Relaxed structures from a DFT study of a regular Si-Si bond near the interface of Si4O5N2 on Si(001)

They can include metastable forms and reference structures, such as a clean host or a free molecule. Learned potentials proposed many of the starting structures, and made any amorphous part.

A reaction's end (H8N22O55Si154), relaxed in r2SCAN:
239
Lattice="11.5491 0 0 0 11.5491 0 -0.5436 -0.5228 28.8671" pbc="T T T"
H 6.015 2.642 0.009
O 10.923 7.293 0.16
O 0.539 11.3 0.167
O 3.381 11.346 0.324
Si 10.457 11.397 0.419
Si 9.284 3.776 0.564
O 5.175 6.065 0.585
Si 5.023 11.315 0.629
O 7.859 0.885 0.738
Si 2.143 3.561 0.688
Si 4.586 7.58 0.654
Si 9.49 7.439 1.03
Si 2.284 7.608 1.015
Si 5.021 3.3 1.056
Si 1.914 11.359 1.095
Si 9.249 1.611 1.564
O 5.566 8.102 1.848
Si 9.622 9.586 1.942
Si 5.515 5.324 2.049
Si 1.787 5.547 2.028
Si 1.74 1.822 2.246
Si 9.402 5.476 2.213
Si 5.438 1.449 2.274
Si 5.6 9.701 2.284
Si 1.851 9.448 2.382
Si 11.178 1.854 3.312
Si 7.55 1.81 3.352
Si 7.436 5.628 3.439
Si 11.406 5.552 3.447
Si 7.677 9.697 3.38
Si 3.65 5.575 3.508
Si 11.37 9.471 3.526
Si 3.587 1.757 3.663
Si 3.729 9.605 3.726
Si 7.523 7.654 4.702
Si 11.349 -0.057 4.758
Si 7.575 -0.03 4.834
Si 7.479 3.7 4.803
Si 11.367 3.659 4.832
Si 11.369 7.508 4.813
Si 3.672 3.714 4.941
Si 3.715 7.547 4.866
Si 3.619 -0.084 5.07
Si 9.422 7.552 6.144
Si 5.647 -0.106 6.227
Si 9.479 -0.088 6.193
Si 1.713 3.704 6.244
Si 5.616 3.705 6.248
Si 9.428 3.727 6.178
Si 1.745 7.546 6.186
Si 5.654 7.575 6.181
Si 1.637 -0.105 6.254
Si 1.7 9.488 7.538
Si 9.442 9.5 7.514
Si 1.719 1.793 7.613
Si 5.619 1.782 7.603
Si 9.452 1.81 7.574
Si 1.739 5.646 7.586
Si 5.635 5.657 7.57
Si 9.425 5.652 7.553
Si 5.606 9.498 7.555
Si 3.671 1.766 8.927
Si 7.534 1.775 8.947
Si 3.686 5.655 8.93
Si 11.353 5.657 8.941
Si 3.639 9.507 8.876
Si 7.532 9.505 8.91
Si 11.352 9.497 8.912
Si 11.362 1.796 8.963
Si 7.531 5.648 8.954
Si 3.653 -0.155 10.288
Si -0.178 -0.146 10.316
Si 7.519 -0.146 10.323
Si -0.177 3.712 10.3
Si 3.68 3.692 10.266
Si 7.518 3.697 10.28
Si -0.181 7.606 10.288
Si 3.648 7.614 10.268
Si 7.524 7.599 10.285
Si 1.767 3.672 11.643
Si 5.593 3.698 11.634
Si 9.433 3.658 11.622
Si 9.453 7.621 11.638
Si 5.576 7.673 11.616
Si 1.759 -0.159 11.693
Si 5.559 -0.149 11.666
Si 9.451 -0.143 11.686
Si 1.74 7.576 11.669
Si 9.472 5.626 12.849
Si 5.531 5.707 12.854
Si 5.558 1.769 13.021
Si 1.749 5.599 12.971
Si 1.742 1.767 13.066
Si 9.437 1.772 13.06
Si 1.798 9.477 13.09
Si 5.609 9.535 13.117
Si 9.441 9.508 13.082
Si 7.508 5.782 14.052
Si -0.222 5.447 14.255
Si 3.688 5.683 14.317
Si -0.19 1.717 14.446
Si 7.474 1.733 14.387
Si 3.67 1.821 14.444
Si -0.159 9.43 14.406
Si 3.708 9.469 14.536
Si 7.548 9.633 14.522
Si 7.319 3.865 15.295
Si -0.133 7.373 15.534
Si 7.52 7.557 15.599
Si -0.192 -0.23 15.817
Si 3.731 -0.093 15.826
Si -0.273 3.62 15.84
Si 3.605 3.815 15.754
Si 3.726 7.482 15.882
Si 7.613 -0.008 16.065
Si 9.059 3.862 16.756
Si 5.615 4.449 16.812
Si 9.478 7.09 16.779
Si 1.676 6.883 16.933
Si 1.741 0.179 17.032
Si 5.77 6.802 16.956
H 1.724 1.677 17.054
Si 1.694 4.376 17.068
Si 5.574 -0.041 17.324
N 9.278 5.433 17.416
Si 9.671 -0.039 17.481
O 8.298 2.766 17.796
O 1.359 7.84 18.241
O 5.355 10.111 18.226
N 5.646 1.342 18.448
O 6.032 3.954 18.361
N 9.764 7.636 18.422
O 10.235 1.117 18.538
O 6.27 6.975 18.518
O 9.459 10.238 18.473
Si 6.895 2.601 18.621
O 1.972 3.712 18.555
Si 9.694 6.008 18.95
Si 1.837 -0.057 19.366
Si 9.374 8.936 19.428
O 11.125 5.44 19.462
N 3.552 -0.107 19.633
O 3.404 8.663 19.578
Si 4.418 9.935 19.566
Si 1.795 8.37 19.697
Si 4.533 1.316 19.806
Si 7.127 7.057 19.892
Si 10.86 1.321 20.04
N 1.037 1.485 19.959
Si 1.914 3.036 20.031
N 7.788 8.66 20.024
O 7.395 2.316 20.127
N 8.477 5.919 20.128
N 1.173 9.987 20.06
N 3.476 2.526 20.576
O 1.341 7.097 20.692
O 7.544 -0.308 20.823
Si 0.436 5.692 20.821
O 10.357 9.024 20.772
O 5.4 9.697 20.831
O 10.596 -0.004 20.921
O 10.135 2.503 20.891
H 6.139 6.826 20.946
O 1.319 4.289 20.98
Si 7.005 9.736 21.082
Si -0.115 10.191 21.184
Si 7.038 1.18 21.251
N 5.356 1.162 21.367
Si 9.003 5.631 21.731
N 10.738 5.836 22.036
H 2.888 0.531 22.102
Si 3.863 1.625 22.081
O 8.601 4.146 22.23
Si 9.245 2.668 22.26
O 7.996 1.641 22.47
O 8.091 6.677 22.57
O 7.312 9.259 22.616
O 0.532 10.361 22.674
Si 7.227 7.803 23.324
O 5.637 7.419 23.381
O 10.185 2.458 23.55
O 3.907 2.08 23.653
Si 10.957 6.119 23.723
H 1.26 4.687 23.753
O 10.824 7.708 24.053
Si 1.002 10.883 24.159
N 0.859 5.422 24.321
O 3.226 8.106 24.344
O 2.503 -0.061 24.375
H 7.02 4.398 24.36
O 9.637 5.513 24.476
O 0.063 0.559 24.615
Si 4.704 7.536 24.698
Si 3.573 1.043 24.903
Si 10.499 1.676 24.924
N 7.828 7.725 24.928
N 0.881 9.477 25.124
N 7.093 4.932 25.216
O 4.918 0.239 25.319
Si 8.38 6.071 25.338
Si 10.913 8.734 25.308
O 9.796 9.897 25.307
O 4.585 6.052 25.396
O 9.223 0.916 25.574
Si 2.197 8.505 25.556
N 5.381 8.643 25.828
O 11.02 2.787 25.963
Si 1.343 5.538 25.976
Si 7.068 8.82 26.036
N 7.305 10.536 25.973
O 3.091 1.93 26.179
Si 5.717 5.196 26.2
O 1.811 7.069 26.213
Si 8.945 10.984 26.169
O 2.475 4.458 26.425
Si 5.957 -0.083 26.531
O 10.86 7.916 26.698
O 2.959 9.393 26.661
N 5.079 3.714 26.847
O 6.588 1.36 26.988
N -0.009 5.255 27.009
N 8.86 6.153 26.961
Si 3.388 3.28 27.062
Si 4.463 9.162 27.177
Si -0.417 3.613 27.341
O 6.287 6.08 27.436
Si 10.453 6.517 27.426
O 7.468 8.401 27.558
Si 6.213 2.753 27.687
O 9.329 10.899 27.743
N 5.128 10.629 27.833
Si 7.636 6.818 27.977
O 0.722 2.856 28.194
O 4.408 7.969 28.249
O 9.835 3.547 28.266
O 7.368 3.488 28.49
H 1.218 7.328 28.527
H 7.53 -0.118 28.796
N 3.184 2.988 28.783

A reaction's end (H8N22O55Si154), relaxed in r2SCAN:
239
Lattice="11.5491 0 0 0 11.5491 0 -0.5436 -0.5228 28.8671" pbc="T T T"
O 10.89 7.347 0.17
O 3.512 11.272 0.507
Si 2.208 3.566 0.64
Si 9.278 3.873 0.57
O 5.166 6.025 0.576
Si 10.049 11.441 0.607
Si 4.58 7.533 0.661
Si 5.123 11.242 0.702
O 0.103 11.369 0.681
Si 5.219 3.288 0.819
Si 1.827 11.363 0.856
Si 9.436 7.464 1.013
Si 2.279 7.567 1.011
O 5.589 8.053 1.831
Si 9.45 1.844 1.851
Si 5.476 5.241 2.031
Si 1.791 5.516 2.014
Si 9.443 9.565 2.015
Si 1.833 1.778 2.117
Si 5.529 1.49 2.163
Si 9.369 5.532 2.23
Si 1.799 9.48 2.236
Si 5.595 9.628 2.334
Si 7.56 1.771 3.337
Si 11.354 1.852 3.341
Si 7.384 5.611 3.429
Si 11.402 5.564 3.417
Si 11.342 9.468 3.443
Si 3.644 5.558 3.495
Si 7.602 9.615 3.497
Si 3.665 1.715 3.572
Si 3.649 9.574 3.659
Si 11.353 11.45 4.736
Si 7.484 3.68 4.778
Si 11.376 3.686 4.82
Si 3.676 7.533 4.836
Si 11.356 7.522 4.777
Si 7.488 7.585 4.761
Si 7.572 -0.051 4.85
Si 3.681 3.67 4.884
Si 3.627 11.441 5.002
Si 9.424 7.532 6.139
Si 1.657 -0.11 6.216
Si 9.487 -0.099 6.185
Si 1.734 3.683 6.214
Si 5.61 3.679 6.218
Si 9.427 3.705 6.16
Si 1.725 7.542 6.166
Si 5.602 7.559 6.186
Si 5.627 11.432 6.213
Si 9.432 5.632 7.54
Si 1.7 9.485 7.514
Si 5.599 9.49 7.546
Si 9.444 9.486 7.503
Si 1.716 1.78 7.589
Si 5.607 1.77 7.589
Si 9.457 1.797 7.566
Si 1.734 5.633 7.557
Si 5.615 5.632 7.553
Si 3.663 1.76 8.915
Si 7.529 1.764 8.929
Si 3.675 5.639 8.916
Si 7.524 5.636 8.928
Si 11.358 5.637 8.926
Si 3.632 9.505 8.864
Si 7.53 9.498 8.896
Si 11.356 9.493 8.896
Si 11.366 1.785 8.951
Si 3.646 7.607 10.249
Si -0.177 -0.154 10.306
Si 3.649 -0.16 10.279
Si 7.518 -0.153 10.31
Si -0.174 3.701 10.291
Si 3.671 3.683 10.258
Si 7.515 3.69 10.262
Si -0.175 7.596 10.267
Si 7.525 7.588 10.265
Si 1.765 3.666 11.639
Si 5.591 3.694 11.62
Si 9.431 3.653 11.607
Si 9.456 7.614 11.618
Si 5.576 7.669 11.598
Si 1.758 -0.162 11.686
Si 5.559 -0.151 11.654
Si 9.451 -0.147 11.674
Si 1.741 7.571 11.656
Si 9.476 5.623 12.834
Si 5.532 5.705 12.841
Si 5.558 1.768 13.011
Si 9.438 1.77 13.048
Si 1.751 5.598 12.962
Si 1.742 1.763 13.06
Si 1.798 9.473 13.08
Si 5.61 9.532 13.103
Si 9.444 9.502 13.067
Si 7.511 5.784 14.036
Si -0.22 5.449 14.246
Si 3.691 5.684 14.307
Si -0.19 1.72 14.438
Si 7.476 1.735 14.377
Si 3.671 1.822 14.436
Si -0.159 9.43 14.397
Si 3.71 9.47 14.525
Si 7.552 9.633 14.509
Si 7.326 3.87 15.284
Si -0.129 7.374 15.527
Si 7.527 7.558 15.588
Si 3.609 3.819 15.747
Si -0.188 -0.226 15.809
Si 3.734 -0.091 15.818
Si -0.267 3.624 15.834
Si 3.731 7.485 15.873
Si 7.619 -0.005 16.054
Si 9.065 3.869 16.746
Si 5.621 4.456 16.799
Si 9.484 7.094 16.774
Si 5.778 6.809 16.947
Si 1.681 6.893 16.929
Si 1.745 0.181 17.027
H 1.727 1.68 17.048
Si 1.7 4.384 17.065
Si 5.581 -0.032 17.311
N 9.284 5.438 17.414
Si 9.68 -0.029 17.477
O 8.303 2.769 17.78
O 1.367 7.859 18.234
O 5.364 10.121 18.215
O 6.04 3.965 18.348
N 5.652 1.353 18.433
N 9.773 7.643 18.417
O 10.241 1.127 18.538
O 6.281 6.983 18.508
O 9.476 10.246 18.467
Si 6.901 2.611 18.607
O 1.979 3.722 18.554
Si 9.7 6.015 18.947
Si 1.844 -0.044 19.364
Si 9.387 8.945 19.422
O 11.131 5.45 19.463
N 3.559 -0.094 19.621
O 3.414 8.677 19.57
Si 4.428 9.949 19.556
Si 1.806 8.385 19.691
Si 4.541 1.329 19.794
Si 7.135 7.07 19.885
Si 10.868 1.334 20.038
N 1.046 1.498 19.957
Si 1.923 3.049 20.031
N 7.798 8.673 20.013
O 7.404 2.335 20.113
N 8.485 5.932 20.127
N 1.186 10.001 20.068
N 3.485 2.535 20.573
O 1.358 7.111 20.684
O 7.562 -0.288 20.8
Si 0.446 5.711 20.817
O 10.367 9.037 20.77
O 5.413 9.715 20.819
O 10.605 0.01 20.922
O 10.147 2.516 20.894
H 6.144 6.843 20.938
O 1.326 4.305 20.979
Si 7.019 9.758 21.066
Si 7.05 1.197 21.234
Si -0.107 10.206 21.187
N 5.37 1.166 21.348
Si 9.016 5.659 21.732
N 10.753 5.886 22.033
H 2.901 0.537 22.096
Si 3.884 1.624 22.074
O 8.631 4.171 22.235
Si 9.255 2.684 22.262
O 7.999 1.663 22.458
O 8.105 6.711 22.563
O 7.331 9.293 22.601
O 0.526 10.384 22.689
Si 7.241 7.841 23.316
O 5.65 7.462 23.366
O 3.959 2.064 23.645
O 10.18 2.452 23.559
H 1.296 4.789 23.737
Si 10.966 6.184 23.719
O 10.813 7.778 24.067
Si 1.006 10.922 24.164
H 7.089 4.403 24.327
N 0.867 5.496 24.32
O 3.24 8.132 24.334
O 2.515 -0.045 24.38
O 9.656 5.566 24.465
O 0.059 0.579 24.662
Si 4.719 7.535 24.686
Si 3.588 1.069 24.917
N 7.844 7.777 24.919
Si 10.482 1.701 24.952
N 7.112 4.98 25.157
N 0.886 9.521 25.158
Si 8.387 6.11 25.32
Si 10.904 8.774 25.344
O 4.904 0.283 25.438
O 4.598 6.047 25.353
Si 2.209 8.521 25.533
O 9.813 9.956 25.464
O 9.211 0.95 25.62
N 5.376 8.638 25.83
O 10.981 2.833 25.977
Si 1.351 5.577 25.979
Si 7.063 8.855 26.033
N 7.275 10.575 25.996
O 3.025 1.983 26.125
Si 5.732 5.165 26.152
O 1.83 7.11 26.222
Si 8.889 11.046 26.261
O 2.485 4.505 26.401
Si 5.949 -0.057 26.653
O 10.894 7.946 26.727
O 2.974 9.428 26.66
N 5.1 3.693 26.776
N 8.87 6.183 26.945
Si 3.407 3.312 27.017
N 0 5.292 27.015
Si 4.49 9.127 27.203
O 6.511 1.328 27.279
Si -0.393 3.648 27.358
O 6.285 6.071 27.391
Si 10.453 6.545 27.441
H 1.931 10.451 27.386
O 7.458 8.406 27.549
H 0.342 10.715 27.497
Si 6.092 2.782 27.912
Si 7.617 6.816 27.948
N 5.165 10.548 27.894
O 1.205 10.935 27.869
O 9.201 11.031 27.855
O 0.762 2.868 28.157
O 4.356 7.911 28.231
O 7.449 3.498 28.424
O 9.919 3.6 28.365
H 1.247 7.221 28.5
N 3.211 2.996 28.725

A reaction's end (H8N22O55Si154), relaxed in r2SCAN:
239
Lattice="11.5491 0 0 0 11.5491 0 -0.5436 -0.5228 28.8671" pbc="T T T"
O 10.916 7.31 0.158
O 0.373 11.284 0.41
O 3.307 11.257 0.38
Si 9.306 3.837 0.529
O 5.135 6.025 0.586
Si 4.572 7.541 0.65
Si 4.958 11.243 0.649
Si 10.268 11.388 0.554
Si 2.19 3.575 0.681
Si 5.165 3.277 0.826
Si 9.474 7.445 1.006
Si 2.277 7.59 1.034
Si 1.857 11.329 1.199
Si 9.56 1.794 1.812
O 5.578 8.069 1.82
Si 5.47 5.232 2.028
Si 9.542 9.556 1.998
Si 5.48 1.46 2.143
Si 1.812 5.532 2.054
Si 1.845 1.832 2.249
Si 9.408 5.5 2.208
Si 5.554 9.65 2.299
Si 1.825 9.398 2.433
Si 7.583 1.719 3.266
Si 11.354 1.853 3.418
Si 7.407 5.587 3.396
Si 11.413 5.555 3.439
Si 7.617 9.633 3.422
Si 3.67 5.563 3.523
Si 11.336 9.442 3.542
Si 3.701 1.719 3.649
Si 3.712 9.549 3.762
Si 7.5 3.646 4.736
Si 7.506 7.583 4.712
Si 7.586 -0.068 4.826
Si 11.356 7.485 4.833
Si 11.364 11.444 4.794
Si 3.707 3.684 4.927
Si 11.381 3.696 4.867
Si 3.714 7.502 4.899
Si 3.65 11.438 5.064
Si 9.479 -0.11 6.202
Si 1.75 3.678 6.243
Si 5.652 3.668 6.224
Si 9.416 3.694 6.168
Si 1.741 7.526 6.199
Si 5.655 7.541 6.202
Si 9.408 7.519 6.152
Si 5.665 11.422 6.233
Si 1.672 11.428 6.26
Si 1.712 9.469 7.543
Si 9.446 9.472 7.517
Si 1.729 1.775 7.618
Si 5.633 1.763 7.602
Si 9.458 1.789 7.578
Si 1.749 5.62 7.588
Si 5.655 5.616 7.568
Si 9.421 5.618 7.553
Si 5.627 9.474 7.559
Si 3.684 1.749 8.927
Si 3.701 5.627 8.925
Si 11.358 5.625 8.935
Si 3.654 9.49 8.874
Si 7.544 9.485 8.92
Si 11.36 9.48 8.909
Si 7.542 1.755 8.952
Si 11.369 1.775 8.963
Si 7.539 5.622 8.963
Si -0.171 -0.165 10.316
Si 3.664 -0.173 10.287
Si 7.529 -0.164 10.327
Si -0.171 3.69 10.301
Si 3.688 3.671 10.268
Si 7.526 3.675 10.286
Si -0.171 7.582 10.278
Si 3.664 7.593 10.26
Si 7.536 7.578 10.289
Si 9.441 3.64 11.624
Si 1.774 3.654 11.641
Si 5.601 3.68 11.636
Si 9.467 7.605 11.636
Si 5.586 7.658 11.615
Si 1.767 -0.174 11.69
Si 5.569 -0.164 11.667
Si 9.46 -0.158 11.689
Si 1.75 7.558 11.66
Si 9.483 5.611 12.846
Si 5.539 5.692 12.85
Si 5.567 1.754 13.021
Si 1.758 5.584 12.965
Si 1.749 1.752 13.064
Si 9.446 1.758 13.061
Si 1.804 9.461 13.085
Si 5.618 9.521 13.116
Si 9.452 9.493 13.082
Si 7.517 5.774 14.045
Si -0.212 5.436 14.25
Si 3.697 5.669 14.311
Si -0.182 1.707 14.444
Si 7.483 1.722 14.387
Si 3.678 1.809 14.44
Si -0.15 9.422 14.408
Si 3.714 9.457 14.53
Si 7.559 9.625 14.52
Si 7.329 3.857 15.287
Si -0.124 7.361 15.528
Si 7.53 7.547 15.593
Si -0.185 -0.233 15.819
Si 3.738 -0.103 15.819
Si -0.263 3.611 15.837
Si 3.614 3.804 15.751
Si 3.735 7.47 15.872
Si 7.625 -0.016 16.064
Si 9.067 3.857 16.749
Si 5.625 4.444 16.803
Si 9.487 7.081 16.774
Si 5.779 6.798 16.949
Si 1.687 6.869 16.923
Si 1.75 0.183 17.023
H 1.737 1.682 17.03
Si 1.703 4.366 17.066
Si 5.582 -0.045 17.314
N 9.284 5.426 17.412
Si 9.682 -0.035 17.494
O 8.305 2.755 17.778
O 1.374 7.829 18.225
O 5.364 10.106 18.212
O 6.045 3.953 18.35
N 5.651 1.342 18.428
N 9.772 7.631 18.412
O 6.274 6.979 18.509
O 9.474 10.23 18.465
O 10.232 1.114 18.562
Si 6.903 2.596 18.608
O 1.977 3.707 18.553
Si 9.694 6.004 18.948
Si 1.841 -0.056 19.355
Si 9.387 8.93 19.423
O 11.123 5.434 19.461
N 3.557 -0.109 19.613
O 3.416 8.658 19.565
Si 4.426 9.934 19.554
Si 1.806 8.366 19.68
Si 4.538 1.316 19.789
Si 7.129 7.065 19.887
N 1.041 1.482 19.959
Si 1.917 3.034 20.032
N 7.797 8.665 20.015
N 1.179 9.982 20.022
Si 10.864 1.313 20.066
O 7.408 2.317 20.111
N 8.476 5.929 20.122
N 3.482 2.52 20.567
O 1.348 7.097 20.676
O 7.563 -0.301 20.802
Si 0.436 5.696 20.819
O 10.375 9.01 20.76
O 5.412 9.704 20.816
O 10.615 -0.021 20.936
O 10.146 2.489 20.933
H 6.136 6.838 20.938
O 1.318 4.29 20.975
Si 7.017 9.747 21.069
Si 7.047 1.183 21.236
Si -0.089 10.172 21.173
N 5.367 1.151 21.338
Si 8.999 5.652 21.729
N 10.736 5.865 22.03
H 2.898 0.52 22.088
Si 3.88 1.608 22.068
O 8.588 4.166 22.209
Si 9.229 2.688 22.284
O 7.983 1.652 22.466
O 8.096 6.71 22.562
O 7.319 9.285 22.606
O 0.606 10.306 22.637
Si 7.23 7.834 23.324
O 5.642 7.445 23.374
O 3.963 2.05 23.634
O 10.107 2.533 23.616
H 1.232 4.729 23.745
Si 10.945 6.169 23.717
O 10.776 7.754 24.064
Si 1.008 10.897 24.126
N 0.854 5.482 24.306
O 3.232 8.109 24.334
O 2.506 -0.045 24.377
O -0.007 0.563 24.398
H 7.066 4.392 24.357
O 9.633 5.545 24.464
Si 4.711 7.534 24.694
Si 3.586 1.058 24.908
Si 10.519 1.683 24.926
N 7.829 7.771 24.93
N 0.873 9.488 25.097
N 7.099 4.974 25.183
Si 8.375 6.105 25.324
Si 10.9 8.767 25.331
O 4.912 0.277 25.428
O 4.596 6.054 25.387
O 9.787 9.93 25.436
Si 2.188 8.513 25.526
O 9.272 0.943 25.662
N 5.375 8.65 25.828
O -0.423 2.77 25.951
Si 1.336 5.566 25.964
Si 7.059 8.859 26.046
N 7.284 10.584 26.048
O 3.063 1.996 26.109
Si 5.726 5.171 26.183
O 1.807 7.095 26.215
Si 8.921 11.033 26.267
O 2.463 4.494 26.409
O 2.943 9.412 26.642
Si 5.932 -0.056 26.664
O 10.885 7.933 26.714
N 5.089 3.705 26.814
N 8.861 6.185 26.948
H 1.745 -0.461 27.038
O 1.066 0.225 27.04
Si 3.395 3.311 27.016
N -0.017 5.269 26.994
Si 4.442 9.126 27.174
O 6.49 1.326 27.307
Si -0.406 3.619 27.32
O 6.285 6.066 27.43
Si 10.453 6.531 27.419
H 0.379 -0.15 27.603
O 7.448 8.408 27.567
Si 6.055 2.771 27.943
N 5.084 10.562 27.89
O 9.267 10.989 27.861
Si 7.622 6.821 27.957
O 9.79 3.543 28.171
O 4.342 7.909 28.216
O 0.65 2.904 28.289
O 7.374 3.48 28.547
H 1.204 7.318 28.55
N 3.163 2.99 28.727

A reaction's end (H8N22O55Si154), relaxed in r2SCAN:
239
Lattice="11.5491 0 0 0 11.5491 0 -0.5436 -0.5228 28.8671" pbc="T T T"
O 10.9 7.254 0.167
H 6.187 3.965 0.327
O 0.427 11.386 0.254
O 3.366 11.413 0.272
Si 10.324 11.4 0.447
Si 9.242 3.72 0.511
Si 5.025 11.28 0.562
Si 2.16 3.627 0.677
O 5.082 6.05 0.723
Si 4.534 7.569 0.67
Si 9.449 7.421 0.996
Si 2.235 7.654 1.009
Si 5.042 3.513 1.107
Si 1.891 11.413 1.063
Si 9.587 1.75 1.816
O 5.517 8.129 1.847
Si 9.556 9.573 1.929
Si 1.722 5.601 2.032
Si 5.501 1.518 2.13
Si 1.853 1.865 2.231
Si 9.269 5.462 2.167
Si 5.314 5.426 2.274
Si 5.529 9.72 2.285
Si 1.823 9.501 2.359
Si 7.589 1.76 3.273
Si 11.365 1.867 3.412
Si 11.306 5.568 3.399
Si 7.619 9.687 3.377
Si 7.353 5.644 3.472
Si 11.335 9.49 3.494
Si 3.709 1.777 3.642
Si 3.485 5.695 3.631
Si 3.677 9.64 3.739
Si 7.485 7.661 4.723
Si 11.35 -0.082 4.788
Si 7.575 -0.035 4.818
Si 7.483 3.677 4.761
Si 11.316 7.525 4.79
Si 3.662 3.742 4.935
Si 11.356 3.724 4.851
Si 3.629 7.63 4.95
Si 3.624 -0.043 5.066
Si 9.39 7.576 6.147
Si 5.647 -0.092 6.225
Si 9.464 -0.076 6.198
Si 1.712 3.712 6.25
Si 5.618 3.707 6.226
Si 9.404 3.727 6.175
Si 1.665 7.589 6.223
Si 5.615 7.598 6.197
Si 1.647 -0.084 6.265
Si 9.409 5.662 7.544
Si 9.429 9.515 7.525
Si 1.697 1.81 7.624
Si 5.607 1.796 7.599
Si 9.44 1.82 7.581
Si 1.72 5.662 7.587
Si 5.632 5.661 7.559
Si 1.667 9.519 7.567
Si 5.6 9.518 7.565
Si 3.66 1.776 8.925
Si 7.519 1.786 8.95
Si 3.68 5.659 8.919
Si 11.336 5.66 8.94
Si 3.627 9.519 8.878
Si 7.522 9.52 8.922
Si 11.327 9.525 8.936
Si 11.344 1.804 8.976
Si 7.521 5.659 8.951
Si -0.195 -0.129 10.338
Si 3.643 -0.145 10.29
Si 7.51 -0.132 10.33
Si -0.189 3.722 10.306
Si 3.672 3.7 10.263
Si 7.51 3.709 10.281
Si -0.188 7.613 10.287
Si 3.647 7.619 10.26
Si 7.521 7.607 10.287
Si 1.761 3.677 11.642
Si 5.585 3.705 11.632
Si 9.423 3.664 11.627
Si 9.449 7.625 11.64
Si 5.572 7.678 11.615
Si 1.753 -0.151 11.698
Si 5.55 -0.141 11.668
Si 9.437 -0.131 11.701
Si 1.738 7.579 11.663
Si 9.47 5.631 12.853
Si 5.528 5.713 12.853
Si 5.554 1.777 13.022
Si 1.749 5.603 12.97
Si 1.74 1.773 13.068
Si 9.432 1.782 13.07
Si 1.798 9.479 13.087
Si 5.606 9.54 13.116
Si 9.438 9.511 13.085
Si 7.505 5.786 14.052
Si -0.22 5.446 14.255
Si 3.688 5.685 14.318
Si -0.189 1.718 14.448
Si 7.469 1.737 14.391
Si 3.668 1.824 14.445
Si -0.158 9.43 14.402
Si 3.707 9.47 14.536
Si 7.546 9.635 14.523
Si 7.32 3.869 15.296
Si -0.127 7.373 15.529
Si 7.521 7.559 15.599
Si -0.185 -0.232 15.815
Si 3.734 -0.092 15.825
Si -0.265 3.618 15.842
Si 3.61 3.817 15.755
Si 3.73 7.482 15.884
Si 7.618 -0.006 16.063
Si 9.066 3.86 16.749
Si 5.621 4.446 16.817
Si 9.485 7.09 16.772
Si 1.679 6.882 16.934
Si 1.747 0.173 17.034
Si 5.776 6.8 16.957
H 1.725 1.671 17.054
Si 1.703 4.372 17.075
Si 5.581 -0.041 17.32
N 9.295 5.432 17.401
Si 9.679 -0.043 17.481
O 8.307 2.763 17.787
O 1.361 7.845 18.234
O 5.369 10.105 18.212
N 5.655 1.339 18.443
O 6.045 3.948 18.361
N 9.78 7.632 18.412
O 10.25 1.11 18.535
O 6.284 6.966 18.513
O 9.462 10.231 18.465
Si 6.908 2.593 18.619
O 1.993 3.699 18.554
Si 9.718 6.001 18.936
Si 1.854 -0.066 19.37
O 11.151 5.436 19.446
Si 9.385 8.928 19.423
N 3.57 -0.116 19.624
O 3.419 8.655 19.555
Si 4.434 9.926 19.555
Si 1.811 8.365 19.691
Si 4.55 1.309 19.81
Si 7.148 7.037 19.887
Si 10.88 1.31 20.037
N 1.057 1.474 19.955
Si 1.936 3.024 20.034
N 7.802 8.643 20.018
O 7.418 2.293 20.117
N 8.501 5.898 20.108
N 1.193 9.979 20.064
N 3.494 2.512 20.585
O 1.368 7.088 20.68
O 7.562 -0.33 20.826
Si 0.459 5.686 20.81
O 10.372 9.014 20.761
O 5.413 9.683 20.817
O 10.614 -0.016 20.915
O 10.161 2.493 20.887
H 6.158 6.797 20.936
O 1.338 4.281 20.972
Si 7.017 9.715 21.08
Si 7.062 1.162 21.249
Si -0.102 10.178 21.185
N 5.38 1.147 21.363
Si 9.032 5.612 21.712
N 10.764 5.838 22.02
H 2.911 0.506 22.094
Si 3.888 1.598 22.092
O 8.632 4.13 22.214
Si 9.274 2.652 22.261
O 8.025 1.626 22.462
O 8.117 6.659 22.535
O 7.311 9.225 22.609
O 0.529 10.332 22.679
O 5.654 7.353 23.346
Si 7.238 7.761 23.303
O 10.216 2.444 23.548
O 3.943 2.033 23.666
Si 10.98 6.116 23.712
H 1.28 4.678 23.753
O 10.836 7.696 24.078
Si 1.014 10.859 24.161
H 7.074 4.337 24.326
N 0.88 5.422 24.31
O 3.239 8.031 24.331
O 2.515 -0.092 24.353
O 9.67 5.478 24.448
O 0.096 0.55 24.614
Si 4.72 7.444 24.667
Si 3.564 1.013 24.925
Si 10.511 1.646 24.921
N 7.861 7.668 24.896
N 0.907 9.456 25.134
N 7.138 4.879 25.177
Si 8.409 6.023 25.307
Si 10.936 8.716 25.341
O 4.859 0.177 25.403
O 4.624 5.961 25.36
O 9.826 9.876 25.397
O 9.244 0.861 25.523
Si 2.23 8.479 25.545
N 5.406 8.53 25.795
N 7.304 10.443 25.918
O 10.995 2.753 25.989
Si 1.349 5.537 25.968
Si 7.086 8.749 25.998
O 3.007 1.945 26.145
Si 5.758 5.096 26.162
O 1.81 7.062 26.223
Si 8.904 10.973 26.18
O 2.494 4.478 26.405
Si 5.991 -0.138 26.543
O 3.019 9.349 26.645
O 6.857 1.255 26.71
N 5.112 3.609 26.736
O 10.878 7.892 26.729
N 8.874 6.105 26.938
Si 3.412 3.295 27.006
N 0.003 5.235 27.007
Si 4.518 9.036 27.156
Si -0.427 3.602 27.348
Si 10.455 6.487 27.428
Si 6.14 2.459 27.544
O 6.302 5.938 27.452
O 7.461 8.319 27.525
O 9.225 10.984 27.787
Si 7.628 6.746 27.941
N 5.234 10.431 27.853
O 4.997 1.356 28.054
O 0.686 2.844 28.235
O 4.387 7.813 28.192
H 4.07 1.557 28.274
O 9.83 3.604 28.296
O 7.398 3.034 28.398
H 1.167 7.378 28.524
N 3.179 3.064 28.768
